Relaxed structures: Tl(0001) on C-ended W2C(110) (ζ-Fe2N structure)

The metal film is strained to fit the substrate, and the learned potential PET-MAD placed it. DFT then relaxed the substrate's upper half and the film's two nearest planes, with the rest of the film rigid.

The interface (36 C, 44 Tl and 72 W atoms), relaxed in r2SCAN+rVV10:
152
Lattice="7.6788 -5.1952 0 7.6788 10.3903 0 0 0 31.905" pbc="T T F"
C 7.039 -3.735 5.5
C 3.2 1.137 5.501
C 10.879 1.137 5.501
C 7.039 1.46 5.5
C 10.879 6.332 5.501
C 7.039 6.655 5.5
W 9.094 -3.071 5.757
W 5.256 0.473 5.756
W 9.094 2.124 5.757
W 5.256 5.668 5.756
W 12.934 5.668 5.756
W 9.094 7.319 5.757
W 6.268 -2.126 6.525
W 2.428 -0.471 6.526
W 10.107 -0.471 6.526
W 6.268 3.07 6.525
W 10.107 4.724 6.526
W 6.268 8.265 6.525
W 7.689 -4.768 7.279
W 7.689 0.428 7.279
W 3.85 2.17 7.279
W 11.529 2.17 7.279
W 7.689 5.623 7.279
W 11.529 7.365 7.279
W 8.781 -2.272 8.242
W 4.942 -0.327 8.243
W 8.781 2.923 8.242
W 4.942 4.869 8.243
W 12.62 4.869 8.243
W 8.781 8.118 8.242
C 3.019 -1.313 8.284
C 6.859 -1.285 8.284
C 3.019 3.883 8.284
C 6.859 3.91 8.284
C 10.698 3.883 8.284
C 6.859 9.105 8.284
W 6.082 -3.032 9.182
W 2.243 0.434 9.183
W 9.921 0.434 9.183
W 6.082 2.163 9.182
W 9.921 5.629 9.183
W 6.082 7.358 9.182
W 3.537 -2.176 10.085
W 7.377 -0.422 10.085
W 3.537 3.019 10.085
W 11.216 3.019 10.085
W 7.377 4.774 10.085
W 7.377 9.969 10.085
C 6.63 -3.902 11.037
W 8.54 -3.036 11.019
W 4.703 0.435 11.02
C 2.791 1.301 11.031
C 6.629 1.294 11.033
C 10.469 1.301 11.035
W 8.542 2.159 11.017
W 4.703 5.633 11.023
W 12.382 5.632 11.021
C 6.63 6.489 11.033
C 10.469 6.496 11.032
W 8.543 7.354 11.015
W 5.865 -2.187 12.006
C 3.953 -1.276 11.959
C 7.795 -1.329 11.961
W 2.023 -0.414 12.001
W 9.702 -0.413 12.012
W 5.863 3.009 12.002
W 13.542 3.008 12.004
C 3.954 3.922 11.959
C 7.792 3.871 11.952
C 11.632 3.922 11.957
W 9.703 4.784 12.008
C 7.794 9.063 11.954
W 7.076 0.406 12.892
W 3.234 2.187 12.892
W 10.912 2.191 12.896
W 7.078 5.609 12.891
W 14.753 5.597 12.898
W 10.924 7.376 12.894
W 8.244 -2.228 13.847
W 4.4 -0.385 13.838
W 8.254 2.974 13.823
W 4.399 4.812 13.844
W 12.086 4.823 13.833
W 8.249 8.153 13.826
W 5.586 -3.034 14.617
W 1.736 0.434 14.608
W 9.425 0.435 14.622
W 5.575 2.154 14.605
W 9.42 5.626 14.616
W 5.583 7.362 14.605
C 3.669 1.294 14.848
C 7.515 1.301 14.84
C 7.502 -3.902 14.871
C 11.359 1.302 14.852
C 7.505 6.483 14.876
C 11.357 6.492 14.867
W 6.828 -0.51 15.545
W 6.843 4.652 15.533
W 14.515 4.667 15.547
W 10.678 8.306 15.542
W 2.993 3.107 15.555
W 10.683 3.112 15.57
C 4.952 -1.358 15.728
C 8.787 -1.245 15.724
C 4.954 3.835 15.731
C 8.769 3.924 15.722
C 12.628 3.858 15.724
C 8.786 9.126 15.712
Tl 1.946 0.995 17.732
Tl 5.517 1.322 17.718
Tl 8.88 1.801 17.682
Tl 10.425 5.397 17.742
Tl 8.029 7.933 17.835
Tl 12.323 2.119 17.915
Tl 13.821 5.765 18.113
Tl 7.484 -1.564 18.165
Tl 3.43 4.072 18.232
Tl 3.88 -1.76 18.256
Tl 6.815 4.675 18.35
Tl 1.713 -1.101 20.676
Tl 8.969 -0.174 20.656
Tl 6.732 2.551 20.742
Tl 10.217 3.131 20.655
Tl 13.672 3.553 20.686
Tl 11.763 6.404 20.734
Tl 7.534 -3.514 20.807
Tl 5.428 -0.64 20.764
Tl 3.297 2.047 20.801
Tl 4.78 5.452 20.794
Tl 8.357 5.969 20.753
Tl 5.463 -2.759 23.391
Tl 8.953 -2.287 23.391
Tl 3.369 0.075 23.391
Tl 6.859 0.547 23.391
Tl 10.349 1.019 23.391
Tl 4.765 3.381 23.391
Tl 8.255 3.853 23.391
Tl 11.745 4.325 23.391
Tl 6.161 6.687 23.391
Tl 9.651 7.159 23.391
Tl 7.557 9.993 23.391
Tl 7.324 -3.546 26.149
Tl 5.23 -0.713 26.149
Tl 8.72 -0.24 26.149
Tl 3.136 2.121 26.149
Tl 6.626 2.593 26.149
Tl 10.117 3.066 26.149
Tl 13.607 3.538 26.149
Tl 4.532 5.427 26.149
Tl 8.023 5.9 26.149
Tl 11.513 6.372 26.149
Tl 9.419 9.205 26.149

The strained film alone (44 Tl atoms), relaxed in r2SCAN+rVV10:
44
Lattice="7.6788 -5.1952 0 7.6788 10.3903 0 0 0 31.905" pbc="T T F"
Tl 4.054 -1.903 18.08
Tl 7.553 -1.486 18.091
Tl 1.977 0.932 18.086
Tl 5.474 1.387 18.097
Tl 8.952 1.834 18.09
Tl 12.442 2.392 18.101
Tl 3.359 4.245 18.075
Tl 6.831 4.717 18.123
Tl 10.285 5.191 18.069
Tl 13.784 5.683 18.098
Tl 8.216 8.073 18.097
Tl 7.492 -3.566 20.817
Tl 1.93 -1.181 20.815
Tl 5.385 -0.716 20.814
Tl 8.876 -0.246 20.817
Tl 3.31 2.128 20.797
Tl 6.79 2.606 20.811
Tl 10.255 3.076 20.809
Tl 13.773 3.549 20.832
Tl 4.682 5.432 20.804
Tl 8.177 5.913 20.82
Tl 11.656 6.362 20.804
Tl 5.463 -2.759 23.391
Tl 8.953 -2.287 23.391
Tl 3.369 0.075 23.391
Tl 6.859 0.547 23.391
Tl 10.349 1.019 23.391
Tl 4.765 3.381 23.391
Tl 8.255 3.853 23.391
Tl 11.745 4.325 23.391
Tl 6.161 6.687 23.391
Tl 9.651 7.159 23.391
Tl 7.557 9.993 23.391
Tl 7.324 -3.546 26.149
Tl 5.23 -0.713 26.149
Tl 8.72 -0.24 26.149
Tl 3.136 2.121 26.149
Tl 6.626 2.593 26.149
Tl 10.117 3.066 26.149
Tl 13.607 3.538 26.149
Tl 4.532 5.427 26.149
Tl 8.023 5.9 26.149
Tl 11.513 6.372 26.149
Tl 9.419 9.205 26.149

The substrate's slab alone (36 C and 72 W atoms), relaxed in r2SCAN+rVV10:
108
Lattice="7.6788 -5.1952 0 7.6788 10.3903 0 0 0 31.905" pbc="T T F"
C 7.039 -3.735 5.5
C 3.2 1.137 5.501
C 10.879 1.137 5.501
C 7.039 1.46 5.5
C 10.879 6.332 5.501
C 7.039 6.655 5.5
W 9.094 -3.071 5.757
W 5.256 0.473 5.756
W 9.094 2.124 5.757
W 5.256 5.668 5.756
W 12.934 5.668 5.756
W 9.094 7.319 5.757
W 6.268 -2.126 6.525
W 2.428 -0.471 6.526
W 10.107 -0.471 6.526
W 6.268 3.07 6.525
W 10.107 4.724 6.526
W 6.268 8.265 6.525
W 7.689 -4.768 7.279
W 7.689 0.428 7.279
W 3.85 2.17 7.279
W 11.529 2.17 7.279
W 7.689 5.623 7.279
W 11.529 7.365 7.279
W 8.781 -2.272 8.242
W 4.942 -0.327 8.243
W 8.781 2.923 8.242
W 4.942 4.869 8.243
W 12.62 4.869 8.243
W 8.781 8.118 8.242
C 3.019 -1.313 8.284
C 6.859 -1.285 8.284
C 3.019 3.883 8.284
C 6.859 3.91 8.284
C 10.698 3.883 8.284
C 6.859 9.105 8.284
W 6.082 -3.032 9.182
W 2.243 0.434 9.183
W 9.921 0.434 9.183
W 6.082 2.163 9.182
W 9.921 5.629 9.183
W 6.082 7.358 9.182
W 3.537 -2.176 10.085
W 7.377 -0.422 10.085
W 3.537 3.019 10.085
W 11.216 3.019 10.085
W 7.377 4.774 10.085
W 7.377 9.969 10.085
C 6.631 -3.898 11.03
W 8.543 -3.04 11.024
W 4.703 0.443 11.025
C 2.792 1.301 11.031
C 6.631 1.297 11.03
C 10.47 1.301 11.031
W 8.543 2.155 11.024
W 4.703 5.638 11.025
W 12.382 5.638 11.025
C 6.631 6.492 11.03
C 10.47 6.496 11.031
W 8.543 7.35 11.024
W 5.872 -2.19 12.015
C 3.964 -1.269 11.957
C 7.805 -1.329 11.958
W 2.03 -0.405 12.017
W 9.709 -0.405 12.017
W 5.872 3.005 12.015
W 13.55 3.005 12.015
C 3.964 3.926 11.957
C 7.805 3.866 11.958
C 11.643 3.926 11.957
W 9.709 4.79 12.017
C 7.805 9.061 11.958
W 7.099 -4.775 12.894
W 7.099 0.42 12.894
W 3.263 2.179 12.895
W 10.941 2.179 12.895
W 7.099 5.616 12.894
W 10.941 7.374 12.895
W 8.217 -2.227 13.842
W 4.378 -0.371 13.842
W 8.217 2.968 13.842
W 4.378 4.824 13.842
W 12.057 4.824 13.842
W 8.217 8.163 13.842
W 5.568 -3.061 14.611
W 1.729 0.464 14.611
W 9.407 0.464 14.611
W 5.568 2.134 14.611
W 9.407 5.659 14.611
W 5.568 7.329 14.611
C 7.484 -3.904 14.903
C 3.646 1.307 14.904
C 7.484 1.291 14.903
C 11.325 1.307 14.904
C 7.484 6.486 14.903
C 11.325 6.502 14.904
W 3.032 -2.019 15.45
W 6.872 -0.579 15.449
W 3.032 3.176 15.45
W 10.71 3.176 15.45
W 6.872 4.617 15.449
W 14.551 4.617 15.449
C 4.973 -1.384 15.751
C 8.812 -1.213 15.752
C 4.973 3.811 15.751
C 12.652 3.811 15.751
C 8.812 3.982 15.752
C 8.812 9.177 15.752

The strained film alone (44 Tl atoms), relaxed in r2SCAN+rVV10:
44
Lattice="7.6788 -5.1952 0 7.6788 10.3903 0 0 0 31.905" pbc="T T F"
Tl 6.033 -2.209 18.316
Tl 9.524 -1.736 18.316
Tl 0.449 0.153 18.316
Tl 3.939 0.625 18.316
Tl 7.43 1.097 18.316
Tl 10.92 1.57 18.316
Tl 5.336 3.931 18.316
Tl 8.826 4.403 18.316
Tl 12.316 4.876 18.316
Tl 6.732 7.237 18.316
Tl 10.222 7.71 18.316
Tl 7.896 -2.937 20.974
Tl 2.312 -0.575 20.974
Tl 5.802 -0.103 20.974
Tl 9.293 0.369 20.974
Tl 3.708 2.731 20.974
Tl 7.198 3.203 20.974
Tl 10.689 3.675 20.974
Tl 14.179 4.148 20.974
Tl 5.104 6.037 20.974
Tl 8.595 6.509 20.974
Tl 12.085 6.981 20.974
Tl 6.053 -2.163 23.526
Tl 9.543 -1.691 23.526
Tl 0.468 0.198 23.526
Tl 3.959 0.67 23.526
Tl 7.449 1.143 23.526
Tl 10.94 1.615 23.526
Tl 5.355 3.976 23.526
Tl 8.845 4.449 23.526
Tl 12.336 4.921 23.526
Tl 6.751 7.282 23.526
Tl 10.242 7.755 23.526
Tl 7.915 -2.951 26.285
Tl 2.33 -0.589 26.285
Tl 5.82 -0.117 26.285
Tl 9.311 0.355 26.285
Tl 3.726 2.717 26.285
Tl 7.217 3.189 26.285
Tl 10.707 3.661 26.285
Tl 14.197 4.134 26.285
Tl 5.122 6.023 26.285
Tl 8.613 6.495 26.285
Tl 12.103 6.967 26.285
